Relaxed structures from a DFT study of Mn at the coincidence interface of Cu(111) with N-terminated TiN(111)

They can include metastable forms and reference structures, such as a clean host or a free molecule. Learned potentials proposed many of the starting structures, and made any amorphous part.

A periodic cell (Cu83MnN36Ti27, net moment 4.4 μB), relaxed in r2SCAN with the first 30 atoms held:
147
Lattice="7.5849 4.3791 0 -7.5849 4.3791 0 0 0 22.9093" pbc="T T T"
Ti -0.851 1.461 18.439
Ti -3.37 2.925 18.439
Ti 1.687 2.925 18.439
Ti -5.907 4.39 18.439
Ti -0.851 4.391 18.439
Ti 4.206 4.391 18.439
Ti -3.379 5.839 18.439
Ti 1.677 5.84 18.439
Ti -0.841 7.304 18.439
N -5.062 2.926 19.383
N -0.005 2.925 19.383
N 5.052 2.926 19.383
N -0.005 0.006 19.515
N -2.533 1.466 19.525
N 2.523 1.466 19.525
N -2.533 4.385 19.515
N 2.523 4.385 19.515
N -0.005 5.845 19.525
Cu -1.255 0.756 21.129
Cu -2.557 2.927 21.129
Cu 2.499 2.927 21.129
Cu -6.315 5.093 21.129
Cu -3.784 5.135 21.129
Cu -1.259 5.093 21.129
Cu 1.273 5.135 21.129
Cu 3.798 5.093 21.129
Cu -0.029 7.306 21.129
Cu -5.062 2.926 21.278
Cu -0.005 2.925 21.278
Cu 5.052 2.926 21.278
Cu -0.004 0.005 0.268
Cu -1.281 2.195 0.313
Cu 1.265 2.185 0.312
Cu 3.776 2.195 0.314
Cu -5.054 4.396 0.313
Cu -2.533 4.384 0.268
Cu 0.002 4.396 0.312
Cu 2.524 4.385 0.268
Cu 5.058 4.396 0.314
Cu -1.263 6.564 0.313
Cu 1.247 6.574 0.314
Cu 3.794 6.563 0.314
Cu -2.53 1.467 2.375
Cu -0.004 1.461 2.361
Cu 2.524 1.467 2.375
Cu -6.326 3.658 2.364
Cu -3.791 3.657 2.364
Cu -1.27 3.659 2.361
Cu 1.266 3.657 2.361
Cu 3.788 3.658 2.364
Cu 6.323 3.656 2.363
Cu -2.533 5.841 2.364
Cu -0.003 5.844 2.375
Cu 2.525 5.841 2.364
Cu -1.263 0.737 4.425
Cu 1.263 0.737 4.425
Cu -5.057 2.927 4.429
Cu -2.528 2.928 4.425
Cu 0 2.927 4.421
Cu 2.528 2.928 4.426
Cu 5.056 2.927 4.428
Cu -3.797 5.119 4.424
Cu -1.265 5.116 4.425
Cu 1.265 5.115 4.425
Cu 3.797 5.119 4.424
Cu 0 7.301 4.424
Cu -3.785 2.198 6.493
Cu -1.266 2.197 6.484
Cu 1.268 2.195 6.484
Cu 3.786 2.2 6.493
Cu -5.059 4.393 6.493
Cu -2.537 4.393 6.468
Cu 0.003 4.391 6.484
Cu 2.541 4.393 6.468
Cu 5.064 4.393 6.492
Cu -1.262 6.569 6.493
Cu 1.262 6.57 6.494
Cu 0.002 8.754 6.468
Cu -0.003 1.44 8.518
Cu -6.326 3.658 8.545
Cu -3.786 3.664 8.544
Cu -1.283 3.676 8.518
Cu 1.294 3.667 8.518
Cu 3.798 3.676 8.544
Cu -2.543 5.839 8.544
Cu 2.534 5.84 8.545
Cu -1.247 8.025 8.543
Cu -2.518 1.473 8.594
Cu 2.522 1.472 8.595
Cu 0.003 5.837 8.595
Cu -5.056 2.926 10.496
Mn 0.001 2.926 10.526
Cu 5.058 2.926 10.496
Cu 1.265 0.733 10.646
Cu -2.53 2.929 10.645
Cu 2.574 2.931 10.638
Cu -3.809 5.101 10.649
Cu 1.27 5.117 10.645
Cu 3.791 5.139 10.65
Cu 6.304 5.075 10.637
Cu -1.288 5.151 10.639
Cu 0.023 7.297 10.649
N -0.004 0.006 12.253
N -2.528 1.465 12.26
N 2.526 1.467 12.261
N -2.528 4.386 12.253
N 2.527 4.382 12.253
N -0.002 5.843 12.261
N -5.058 2.925 12.391
N -0.002 2.925 12.407
N 5.055 2.925 12.391
Ti 3.365 2.926 13.34
Ti -4.213 4.391 13.34
Ti 5.899 4.39 13.339
Ti -1.685 5.841 13.338
Ti 3.372 5.841 13.34
Ti 0.836 7.306 13.34
Ti 0.851 1.449 13.353
Ti -1.707 2.926 13.354
Ti 0.851 4.404 13.353
N -0.846 1.465 14.661
N -3.373 2.925 14.66
N 1.684 2.925 14.662
N -5.902 4.386 14.66
N -0.846 4.386 14.661
N 4.21 4.387 14.661
N -3.375 5.842 14.661
N 1.682 5.844 14.66
N -0.843 7.305 14.662
Ti -0.005 0.007 15.889
Ti -2.53 1.464 15.889
Ti 2.525 1.467 15.889
Ti -5.06 2.926 15.885
Ti -0.003 2.926 15.891
Ti 5.053 2.925 15.886
Ti -2.53 4.386 15.889
Ti 2.525 4.383 15.889
Ti -0.005 5.843 15.889
N 0.84 1.464 17.117
N -1.692 2.925 17.117
N 3.366 2.925 17.117
N -4.217 4.387 17.117
N 0.84 4.388 17.117
N 5.896 4.386 17.117
N -1.688 5.844 17.117
N 3.368 5.844 17.117
N 0.837 7.304 17.116

A periodic cell (Cu83MnN36Ti27, net moment 4.3 μB), relaxed in r2SCAN with the first 30 atoms held:
147
Lattice="7.5849 4.3791 0 -7.5849 4.3791 0 0 0 22.9093" pbc="T T T"
Ti -0.851 1.461 18.439
Ti -3.37 2.925 18.439
Ti 1.687 2.925 18.439
Ti -5.907 4.39 18.439
Ti -0.851 4.391 18.439
Ti 4.206 4.391 18.439
Ti -3.379 5.839 18.439
Ti 1.677 5.84 18.439
Ti -0.841 7.304 18.439
N -5.062 2.926 19.383
N -0.005 2.925 19.383
N 5.052 2.926 19.383
N -0.005 0.006 19.515
N -2.533 1.466 19.525
N 2.523 1.466 19.525
N -2.533 4.385 19.515
N 2.523 4.385 19.515
N -0.005 5.845 19.525
Cu -1.255 0.756 21.129
Cu -2.557 2.927 21.129
Cu 2.499 2.927 21.129
Cu -6.315 5.093 21.129
Cu -3.784 5.135 21.129
Cu -1.259 5.093 21.129
Cu 1.273 5.135 21.129
Cu 3.798 5.093 21.129
Cu -0.029 7.306 21.129
Cu -5.062 2.926 21.278
Cu -0.005 2.925 21.278
Cu 5.052 2.926 21.278
Cu -0.004 0.006 0.267
Cu -1.282 2.195 0.313
Cu 1.264 2.185 0.312
Cu 3.775 2.196 0.312
Cu -5.055 4.395 0.312
Cu -2.534 4.385 0.267
Cu 0.001 4.396 0.313
Cu 2.523 4.383 0.267
Cu 5.058 4.396 0.313
Cu -1.263 6.564 0.313
Cu 1.246 6.574 0.313
Cu 3.793 6.564 0.313
Cu -2.533 1.466 2.378
Cu -0.007 1.463 2.362
Cu 2.524 1.466 2.37
Cu -6.327 3.657 2.361
Cu -3.793 3.656 2.361
Cu -1.275 3.66 2.36
Cu 1.263 3.657 2.361
Cu 3.787 3.658 2.361
Cu 6.324 3.659 2.359
Cu -2.533 5.842 2.362
Cu -0.005 5.846 2.378
Cu 2.522 5.837 2.36
Cu -1.264 0.74 4.428
Cu 1.261 0.738 4.418
Cu -2.534 2.928 4.428
Cu -0.011 2.932 4.416
Cu 2.526 2.926 4.418
Cu 5.062 2.932 4.416
Cu -3.796 5.117 4.419
Cu -1.27 5.119 4.428
Cu 1.261 5.113 4.428
Cu 3.79 5.113 4.428
Cu 0.001 7.308 4.428
Cu 2.526 7.297 4.416
Cu 0.005 0.012 6.482
Cu -1.277 2.202 6.491
Cu 1.249 2.204 6.468
Cu 3.803 2.206 6.47
Cu -5.058 4.374 6.468
Cu -2.537 4.391 6.482
Cu -0.008 4.394 6.49
Cu 2.526 4.379 6.482
Cu 5.063 4.395 6.49
Cu -1.257 6.58 6.49
Cu 1.26 6.568 6.491
Cu 3.791 6.567 6.491
Cu -0.034 1.455 8.55
Cu -3.768 3.638 8.55
Cu -1.27 3.667 8.549
Cu 1.263 3.681 8.549
Cu 6.328 3.656 8.55
Cu -2.51 5.835 8.55
Cu 2.52 5.84 8.55
Cu 1.241 8.025 8.549
Cu -2.531 1.469 8.591
Mn 2.525 1.468 8.585
Cu 3.796 3.691 8.55
Cu -0.002 5.847 8.591
Cu -5.061 2.94 10.498
Cu 0.008 2.921 10.498
Cu 5.042 2.92 10.498
Cu -2.498 2.921 10.647
Cu -1.269 5.132 10.649
Cu 1.247 5.108 10.648
Cu 3.778 5.149 10.648
Cu 6.293 5.091 10.648
Cu 0.01 7.3 10.648
Cu 1.238 0.748 10.675
Cu 2.545 2.94 10.675
Cu -3.796 5.092 10.676
N -0.004 0.007 12.258
N -2.53 1.465 12.265
N 2.527 1.465 12.268
N -2.53 4.383 12.258
N 2.528 4.386 12.258
N -0.001 5.844 12.263
N -5.057 2.926 12.395
N -0.002 2.924 12.395
N 5.054 2.925 12.396
Ti 0.843 1.462 13.347
Ti -1.693 2.926 13.339
Ti 3.365 2.927 13.347
Ti -4.212 4.39 13.348
Ti 0.843 4.391 13.337
Ti 5.901 4.392 13.34
Ti -1.685 5.842 13.338
Ti 3.372 5.841 13.34
Ti 0.837 7.305 13.336
N -0.847 1.464 14.662
N -3.372 2.925 14.662
N 1.684 2.926 14.663
N -5.903 4.386 14.663
N -0.847 4.387 14.661
N 4.21 4.387 14.662
N -3.374 5.844 14.663
N 1.681 5.843 14.661
N -0.843 7.305 14.661
Ti -0.003 0.006 15.89
Ti -2.532 1.465 15.889
Ti 2.525 1.466 15.892
Ti -5.06 2.926 15.89
Ti -0.003 2.925 15.89
Ti 5.053 2.924 15.89
Ti -2.531 4.386 15.89
Ti 2.525 4.386 15.89
Ti -0.003 5.845 15.89
N 0.84 1.464 17.118
N -1.691 2.925 17.117
N 3.365 2.925 17.118
N -4.216 4.387 17.118
N 0.84 4.387 17.117
N 5.896 4.387 17.117
N -1.688 5.844 17.118
N 3.369 5.844 17.118
N 0.837 7.304 17.117

A periodic cell (Cu83MnN36Ti27, net moment 4.3 μB), relaxed in r2SCAN with the first 30 atoms held:
147
Lattice="7.5849 4.3791 0 -7.5849 4.3791 0 0 0 22.9093" pbc="T T T"
Ti -0.851 1.461 18.439
Ti -3.37 2.925 18.439
Ti 1.687 2.925 18.439
Ti -5.907 4.39 18.439
Ti -0.851 4.391 18.439
Ti 4.206 4.391 18.439
Ti -3.379 5.839 18.439
Ti 1.677 5.84 18.439
Ti -0.841 7.304 18.439
N -5.062 2.926 19.383
N -0.005 2.925 19.383
N 5.052 2.926 19.383
N -0.005 0.006 19.515
N -2.533 1.466 19.525
N 2.523 1.466 19.525
N -2.533 4.385 19.515
N 2.523 4.385 19.515
N -0.005 5.845 19.525
Cu -1.255 0.756 21.129
Cu -2.557 2.927 21.129
Cu 2.499 2.927 21.129
Cu -6.315 5.093 21.129
Cu -3.784 5.135 21.129
Cu -1.259 5.093 21.129
Cu 1.273 5.135 21.129
Cu 3.798 5.093 21.129
Cu -0.029 7.306 21.129
Cu -5.062 2.926 21.278
Cu -0.005 2.925 21.278
Cu 5.052 2.926 21.278
Cu -0.008 0.004 0.268
Cu -1.283 2.195 0.312
Cu 1.262 2.182 0.312
Cu 3.771 2.195 0.311
Cu -5.058 4.395 0.313
Cu -2.536 4.384 0.268
Cu -0.002 4.396 0.312
Cu 2.522 4.384 0.267
Cu 5.056 4.396 0.313
Cu -1.266 6.563 0.314
Cu 1.243 6.572 0.312
Cu 3.791 6.563 0.313
Cu -2.533 1.467 2.373
Cu -0.01 1.459 2.362
Cu 2.519 1.463 2.375
Cu -3.798 3.655 2.365
Cu -1.276 3.658 2.361
Cu 1.26 3.655 2.356
Cu 3.782 3.657 2.361
Cu 6.316 3.655 2.365
Cu -2.543 5.841 2.36
Cu -0.011 5.844 2.375
Cu 2.519 5.839 2.361
Cu 1.252 8.031 2.36
Cu -1.27 0.737 4.429
Cu 1.255 0.725 4.417
Cu -2.534 2.927 4.429
Cu -0.009 2.925 4.418
Cu 2.519 2.925 4.418
Cu 5.044 2.927 4.429
Cu -3.805 5.115 4.429
Cu -1.283 5.12 4.417
Cu 1.255 5.114 4.418
Cu 3.792 5.12 4.415
Cu -0.01 7.3 4.429
Cu 2.519 7.3 4.429
Cu -3.791 2.197 6.489
Cu -1.27 2.199 6.498
Cu 1.256 2.174 6.466
Cu 3.77 2.197 6.497
Cu -5.067 4.381 6.492
Cu -2.544 4.389 6.48
Cu -0.026 4.398 6.466
Cu 2.538 4.396 6.453
Cu 5.056 4.395 6.489
Cu 7.576 4.377 6.48
Cu -1.279 6.575 6.493
Cu 1.248 6.564 6.497
Cu -6.338 3.666 8.55
Cu -3.791 3.655 8.549
Mn 1.269 3.66 8.535
Cu 3.805 3.665 8.547
Cu 6.323 3.655 8.549
Cu -2.546 5.834 8.549
Cu 2.525 5.86 8.547
Cu -0.028 1.435 8.554
Cu -1.303 3.666 8.555
Cu -5.057 5.821 8.597
Cu 5.044 5.845 8.594
Cu -0.025 5.866 8.601
Cu -5.073 2.929 10.501
Cu -0.036 2.909 10.517
Cu 5.048 2.916 10.501
Cu 1.235 0.76 10.649
Cu -1.286 5.126 10.649
Cu 3.755 5.125 10.643
Cu -2.533 2.912 10.653
Cu 2.544 2.909 10.667
Cu -3.814 5.086 10.65
Cu 1.232 5.104 10.674
Cu 6.279 5.087 10.65
Cu 0.006 7.31 10.653
N -0.002 0.004 12.253
N -2.531 1.461 12.26
N 2.526 1.463 12.266
N -2.532 4.383 12.253
N 2.524 4.382 12.257
N -0.004 5.841 12.269
N -5.059 2.923 12.396
N -0.001 2.924 12.407
N 5.052 2.922 12.396
Ti 0.842 1.458 13.343
Ti -1.696 2.924 13.337
Ti 3.362 2.924 13.344
Ti -4.214 4.39 13.341
Ti 5.899 4.389 13.341
Ti -1.686 5.838 13.338
Ti 3.371 5.838 13.339
Ti 0.834 7.304 13.338
Ti 0.843 4.39 13.352
N -0.848 1.462 14.662
N -3.372 2.924 14.661
N 1.684 2.924 14.665
N -5.904 4.385 14.662
N -0.849 4.385 14.663
N 4.209 4.385 14.662
N -3.375 5.841 14.662
N 1.682 5.843 14.662
N -0.845 7.303 14.661
Ti -0.004 0.005 15.889
Ti -2.532 1.464 15.889
Ti 2.524 1.464 15.892
Ti -5.061 2.924 15.889
Ti -0.004 2.923 15.891
Ti 5.053 2.924 15.889
Ti -2.532 4.384 15.889
Ti 2.525 4.385 15.891
Ti -0.004 5.845 15.89
N 0.839 1.464 17.118
N -1.692 2.925 17.117
N 3.365 2.925 17.118
N -4.217 4.386 17.118
N 0.839 4.387 17.117
N 5.896 4.386 17.117
N -1.689 5.843 17.118
N 3.368 5.843 17.118
N 0.837 7.304 17.118

A periodic cell (Cu84MnN36Ti27, net moment 1.2 μB), relaxed in r2SCAN with the first 30 atoms held:
148
Lattice="7.5849 4.3791 0 -7.5849 4.3791 0 0 0 22.9093" pbc="T T T"
Ti -0.851 1.461 18.439
Ti -3.37 2.925 18.439
Ti 1.687 2.925 18.439
Ti -5.907 4.39 18.439
Ti -0.851 4.391 18.439
Ti 4.206 4.391 18.439
Ti -3.379 5.839 18.439
Ti 1.677 5.84 18.439
Ti -0.841 7.304 18.439
N -5.062 2.926 19.383
N -0.005 2.925 19.383
N 5.052 2.926 19.383
N -0.005 0.006 19.515
N -2.533 1.466 19.525
N 2.523 1.466 19.525
N -2.533 4.385 19.515
N 2.523 4.385 19.515
N -0.005 5.845 19.525
Cu -1.255 0.756 21.129
Cu -2.557 2.927 21.129
Cu 2.499 2.927 21.129
Cu -6.315 5.093 21.129
Cu -3.784 5.135 21.129
Cu -1.259 5.093 21.129
Cu 1.273 5.135 21.129
Cu 3.798 5.093 21.129
Cu -0.029 7.306 21.129
Cu -5.062 2.926 21.278
Cu -0.005 2.925 21.278
Cu 5.052 2.926 21.278
Cu 0.022 0.055 0.246
Cu -2.504 4.436 0.244
Cu 2.551 4.434 0.239
Cu -3.758 2.234 0.288
Cu -1.254 2.244 0.297
Cu 1.294 2.23 0.293
Cu 3.8 2.244 0.297
Cu -5.025 4.447 0.285
Cu 0.033 4.448 0.277
Cu 5.087 4.446 0.286
Cu -1.237 6.615 0.292
Cu 1.272 6.622 0.287
Cu -2.47 1.569 2.335
Cu 0.05 1.555 2.328
Cu 2.58 1.559 2.339
Cu -6.272 3.75 2.303
Cu -3.727 3.762 2.311
Cu -1.203 3.765 2.302
Cu 1.323 3.753 2.301
Cu 3.835 3.762 2.306
Cu 6.371 3.761 2.32
Cu -2.482 5.944 2.325
Cu 0.05 5.946 2.316
Cu 2.584 5.942 2.3
Cu 1.344 0.834 4.35
Cu -4.956 3.074 4.329
Cu -2.402 3.1 4.338
Cu 0.093 3.073 4.344
Cu 5.097 3.097 4.348
Cu -1.18 5.276 4.346
Cu 1.351 5.265 4.323
Cu 3.876 5.276 4.344
Cu 0.071 7.45 4.341
Cu -1.183 0.887 4.392
Cu 2.604 3.069 4.353
Cu -3.706 5.268 4.386
Cu 1.37 2.257 6.318
Cu -3.586 2.447 6.317
Cu -1.253 6.824 6.324
Cu 1.388 6.782 6.337
Cu 0.079 0.159 6.436
Cu -1.1 2.413 6.444
Cu -4.912 4.551 6.427
Cu -2.378 4.623 6.424
Cu 0.126 4.608 6.363
Cu 2.637 4.594 6.357
Cu 5.134 4.63 6.436
Cu 3.856 2.401 6.458
Cu 1.415 3.589 8.202
Cu 2.852 6.228 8.249
Cu -0.037 6.302 8.244
Cu -6.169 3.908 8.436
Cu -2.307 1.813 8.522
Cu -3.555 3.966 8.481
Cu -1.036 3.987 8.482
Cu 3.873 3.954 8.485
Cu 6.349 3.981 8.511
Cu -2.429 6.134 8.535
Cu 0.13 1.614 8.556
Cu 2.71 1.639 8.582
Cu 1.366 5.263 9.629
Cu -4.882 3.225 10.369
Cu 0.178 3.216 10.477
Cu 5.171 3.21 10.508
Cu 2.659 3.341 10.539
Cu -0.949 5.512 10.51
Cu 3.989 5.496 10.474
Cu 0.175 7.708 10.466
Cu 1.466 1.073 10.607
Cu -2.312 3.34 10.551
Cu -1.146 1.04 10.711
Cu -3.628 5.419 10.729
Mn 1.632 5.777 11.698
N -2.553 4.345 12.292
N 2.505 4.325 12.337
N -5.084 5.81 12.303
N -0.056 5.8 12.336
N 5.015 5.812 12.28
N 2.494 7.256 12.324
N -0.008 8.723 12.279
N -0.01 2.909 12.381
N -2.552 7.271 12.388
Ti 0.824 1.433 13.328
Ti -1.713 2.898 13.309
Ti -4.26 4.311 13.317
Ti 5.88 4.355 13.3
Ti 3.329 2.915 13.354
Ti -1.686 5.809 13.352
Ti 3.405 5.804 13.45
Ti 0.791 4.308 13.489
Ti 0.783 7.317 13.455
N -0.864 1.439 14.665
N -3.377 2.907 14.68
N 1.67 2.881 14.701
N -5.919 4.373 14.683
N -0.884 4.353 14.698
N 4.212 4.354 14.692
N -3.397 5.81 14.675
N 1.668 5.824 14.732
N -0.877 7.292 14.692
Ti -0.018 2.905 15.905
Ti 5.046 2.915 15.896
Ti -2.544 4.357 15.893
Ti 2.513 4.367 15.927
Ti -5.079 5.821 15.895
Ti -0.017 5.827 15.928
Ti 5.042 5.826 15.894
Ti 2.513 7.287 15.92
Ti -0.016 8.745 15.896
N 0.829 1.451 17.124
N -1.699 2.911 17.124
N 3.361 2.91 17.125
N -4.224 4.376 17.125
N 0.831 4.373 17.135
N 5.889 4.376 17.122
N -1.702 5.832 17.124
N 3.364 5.833 17.131
N 0.829 7.295 17.131

A periodic cell (Cu83MnN36Ti27, net moment 4.2 μB), relaxed in r2SCAN with the first 30 atoms held:
147
Lattice="7.5849 4.3791 0 -7.5849 4.3791 0 0 0 22.9093" pbc="T T T"
Ti -0.851 1.461 18.439
Ti -3.37 2.925 18.439
Ti 1.687 2.925 18.439
Ti -5.907 4.39 18.439
Ti -0.851 4.391 18.439
Ti 4.206 4.391 18.439
Ti -3.379 5.839 18.439
Ti 1.677 5.84 18.439
Ti -0.841 7.304 18.439
N -5.062 2.926 19.383
N -0.005 2.925 19.383
N 5.052 2.926 19.383
N -0.005 0.006 19.515
N -2.533 1.466 19.525
N 2.523 1.466 19.525
N -2.533 4.385 19.515
N 2.523 4.385 19.515
N -0.005 5.845 19.525
Cu -1.255 0.756 21.129
Cu -2.557 2.927 21.129
Cu 2.499 2.927 21.129
Cu -6.315 5.093 21.129
Cu -3.784 5.135 21.129
Cu -1.259 5.093 21.129
Cu 1.273 5.135 21.129
Cu 3.798 5.093 21.129
Cu -0.029 7.306 21.129
Cu -5.062 2.926 21.278
Cu -0.005 2.925 21.278
Cu 5.052 2.926 21.278
Cu -1.329 2.193 0.308
Cu 1.217 2.182 0.316
Cu 3.727 2.194 0.307
Cu -5.103 4.395 0.313
Cu -2.581 4.383 0.267
Cu -0.046 4.394 0.312
Cu 2.476 4.382 0.267
Cu 5.01 4.394 0.313
Cu 7.532 4.382 0.267
Cu -1.31 6.561 0.316
Cu 1.2 6.573 0.308
Cu 3.746 6.562 0.316
Cu -0.102 1.457 2.361
Cu 2.429 1.463 2.375
Cu -3.888 3.655 2.362
Cu -1.366 3.654 2.357
Cu 1.169 3.653 2.362
Cu 3.689 3.655 2.359
Cu 6.224 3.652 2.362
Cu -2.631 5.838 2.36
Cu -0.098 5.841 2.374
Cu 2.428 5.837 2.361
Cu 4.956 5.841 2.374
Cu 1.161 8.034 2.358
Cu 1.12 0.732 4.424
Cu -2.674 2.922 4.418
Cu -0.144 2.92 4.42
Cu 2.383 2.922 4.423
Cu 4.909 2.922 4.422
Cu -3.938 5.113 4.424
Cu -1.41 5.111 4.418
Cu 1.122 5.109 4.423
Cu 3.648 5.11 4.427
Cu 6.175 5.109 4.421
Cu -0.145 7.3 4.419
Cu 2.384 7.301 4.419
Cu -1.46 2.189 6.473
Cu 1.078 2.192 6.488
Cu 3.593 2.192 6.488
Cu -5.243 4.383 6.486
Cu -2.72 4.382 6.467
Cu -0.188 4.383 6.477
Cu 2.342 4.376 6.479
Cu 4.869 4.382 6.493
Cu 7.397 4.377 6.469
Cu -1.457 6.571 6.478
Cu 1.07 6.565 6.474
Cu 3.604 6.57 6.483
Cu -0.246 1.451 8.512
Cu -4.008 3.649 8.544
Cu -1.509 3.654 8.517
Cu 1.043 3.656 8.55
Cu 6.108 3.653 8.548
Cu -2.782 5.835 8.525
Cu 2.285 5.827 8.525
Cu 1.033 8.014 8.524
Cu 2.276 1.463 8.589
Cu 3.551 3.644 8.56
Cu -0.259 5.846 8.553
Cu 4.813 5.843 8.571
Cu -0.296 2.91 10.47
Cu 4.82 2.909 10.502
Cu 2.29 7.292 10.496
Cu 0.92 0.676 10.561
Cu -4.089 5.087 10.6
Cu -1.58 5.098 10.583
Cu 0.932 5.14 10.571
Cu 3.498 5.117 10.592
Cu 6.008 5.098 10.602
Cu -2.775 2.907 10.675
Cu -0.248 7.279 10.671
Mn 2.194 2.91 10.896
N 0.02 0.011 12.269
N -2.506 1.458 12.272
N 0.058 2.922 12.349
N -2.508 4.387 12.264
N 2.568 4.373 12.268
N 0.025 5.835 12.274
N -5.012 5.85 12.28
N -5.028 2.924 12.38
N -2.514 7.303 12.39
Ti 0.87 1.453 13.349
Ti -1.656 2.925 13.308
Ti 5.925 4.388 13.336
Ti -1.659 5.84 13.328
Ti 3.397 5.837 13.349
Ti 0.867 7.305 13.313
Ti 3.42 2.925 13.433
Ti -4.187 4.391 13.355
Ti 0.869 4.395 13.353
N -0.824 1.466 14.656
N -3.344 2.924 14.654
N 1.701 2.924 14.667
N -5.881 4.383 14.661
N -0.825 4.383 14.655
N 4.236 4.393 14.672
N -3.347 5.835 14.672
N 1.704 5.844 14.66
N -0.82 7.303 14.66
Ti -2.514 1.461 15.883
Ti 2.538 1.467 15.901
Ti -5.045 2.924 15.886
Ti 0.022 2.924 15.887
Ti -7.568 4.383 15.886
Ti -2.512 4.388 15.883
Ti 2.539 4.382 15.9
Ti 0.017 5.845 15.886
Ti -2.513 7.303 15.898
N 0.848 1.463 17.119
N -1.681 2.925 17.113
N 3.377 2.925 17.122
N -4.204 4.383 17.117
N 0.848 4.387 17.119
N 5.91 4.388 17.119
N -1.675 5.842 17.119
N 3.381 5.846 17.117
N 0.848 7.304 17.116

A slab (Cu84MnN36Ti27, net moment 4.7 μB), relaxed in r2SCAN with the first 30 atoms held:
148
Lattice="7.5849 4.3791 0 -7.5849 4.3791 0 0 0 34.14" pbc="T T F"
Ti -0.851 1.46 12.562
Ti -3.37 2.925 12.562
Ti 1.687 2.925 12.562
Ti -5.908 4.39 12.562
Ti -0.851 4.39 12.562
Ti 4.206 4.39 12.562
Ti -3.38 5.839 12.562
Ti 1.677 5.839 12.562
Ti -0.842 7.304 12.562
N -5.062 2.925 13.506
N -0.005 2.925 13.506
N 5.052 2.925 13.506
N -0.005 0.006 13.638
N -2.534 1.465 13.649
N 2.523 1.465 13.649
N -2.534 4.385 13.638
N 2.523 4.385 13.638
N -0.005 5.844 13.649
Cu -1.256 0.756 15.253
Cu -2.558 2.927 15.253
Cu 2.499 2.927 15.253
Cu -6.316 5.093 15.253
Cu -3.784 5.134 15.253
Cu -1.259 5.093 15.253
Cu 1.273 5.135 15.253
Cu 3.798 5.093 15.253
Cu -0.029 7.306 15.253
Cu -5.062 2.925 15.401
Cu -0.005 2.925 15.401
Cu 5.052 2.925 15.401
Mn 1.681 2.923 5.285
N 2.494 1.516 6.444
N 0.055 2.924 6.445
N 2.493 4.332 6.444
N 0.004 0.02 6.517
N -2.534 1.466 6.476
N -5.059 2.924 6.476
N 5.034 2.924 6.518
N -2.534 4.382 6.476
N 0.004 5.828 6.517
Ti -1.694 2.923 7.3
Ti -4.217 4.38 7.301
Ti 5.893 4.386 7.336
Ti -1.692 5.84 7.336
Ti 3.368 5.846 7.301
Ti 0.842 7.303 7.337
Ti 0.811 1.417 7.449
Ti 3.421 2.923 7.449
Ti 0.811 4.43 7.449
N -0.849 1.47 8.806
N -3.375 2.924 8.78
N -5.898 4.387 8.807
N -0.849 4.378 8.806
N 4.203 4.389 8.806
N -3.382 5.838 8.806
N 1.686 5.84 8.806
N -0.847 7.303 8.825
N 1.682 2.924 8.851
Ti -2.531 1.461 9.99
Ti 2.523 1.464 10.025
Ti -5.064 2.923 9.992
Ti -0.003 2.923 10.025
Ti 5.062 2.923 10.016
Ti -2.532 4.385 9.99
Ti 2.523 4.383 10.024
Ti 7.575 4.374 10.016
Ti -0.009 5.852 10.017
N 0.837 1.462 11.242
N -1.694 2.924 11.232
N 3.369 2.924 11.242
N -4.216 4.379 11.232
N 0.837 4.385 11.242
N 5.893 4.386 11.239
N -1.692 5.841 11.239
N 3.369 5.848 11.232
N 0.842 7.303 11.238
Cu -0.005 0.005 17.307
Cu -2.533 4.384 17.307
Cu 2.523 4.384 17.307
Cu -1.282 2.195 17.353
Cu 1.265 2.184 17.354
Cu 3.775 2.195 17.353
Cu -5.054 4.395 17.353
Cu 0.002 4.395 17.353
Cu 5.059 4.395 17.353
Cu -1.263 6.563 17.354
Cu 1.247 6.574 17.353
Cu 3.793 6.563 17.354
Cu -2.534 1.464 19.422
Cu -0.007 1.459 19.408
Cu 2.523 1.464 19.423
Cu -6.329 3.657 19.408
Cu -3.793 3.655 19.408
Cu -1.273 3.657 19.408
Cu 1.264 3.655 19.408
Cu 3.784 3.657 19.407
Cu 6.32 3.655 19.408
Cu -2.535 5.838 19.408
Cu -0.006 5.844 19.423
Cu 2.521 5.838 19.408
Cu -1.267 0.734 21.479
Cu 1.259 0.734 21.48
Cu -5.06 2.924 21.47
Cu -2.532 2.925 21.479
Cu -0.004 2.924 21.47
Cu 2.525 2.925 21.479
Cu 5.053 2.924 21.47
Cu -3.796 5.113 21.479
Cu -1.269 5.113 21.48
Cu 1.261 5.113 21.479
Cu 3.787 5.113 21.48
Cu -0.004 7.304 21.479
Cu -0.005 0.004 23.544
Cu -3.797 2.194 23.542
Cu -1.268 2.194 23.542
Cu 1.259 2.194 23.542
Cu 3.789 2.194 23.542
Cu -5.061 4.382 23.542
Cu -2.533 4.383 23.544
Cu -0.004 4.383 23.542
Cu 2.524 4.383 23.543
Cu 5.052 4.383 23.542
Cu -1.269 6.573 23.542
Cu 1.261 6.573 23.542
Cu -2.53 1.465 25.601
Cu -0.002 1.464 25.602
Cu 2.527 1.465 25.601
Cu -6.322 3.654 25.602
Cu -3.794 3.654 25.602
Cu -1.266 3.654 25.602
Cu 1.262 3.654 25.602
Cu 3.791 3.654 25.602
Cu 6.319 3.654 25.602
Cu -2.53 5.844 25.602
Cu -0.002 5.844 25.601
Cu 2.526 5.843 25.602
Cu -1.268 0.733 27.643
Cu 1.261 0.733 27.643
Cu -5.06 2.923 27.643
Cu -2.532 2.923 27.643
Cu -0.003 2.923 27.643
Cu 2.525 2.923 27.643
Cu 5.053 2.923 27.643
Cu -3.796 5.112 27.643
Cu -1.268 5.112 27.643
Cu 1.26 5.112 27.643
Cu 3.789 5.112 27.643
Cu -0.004 7.302 27.643
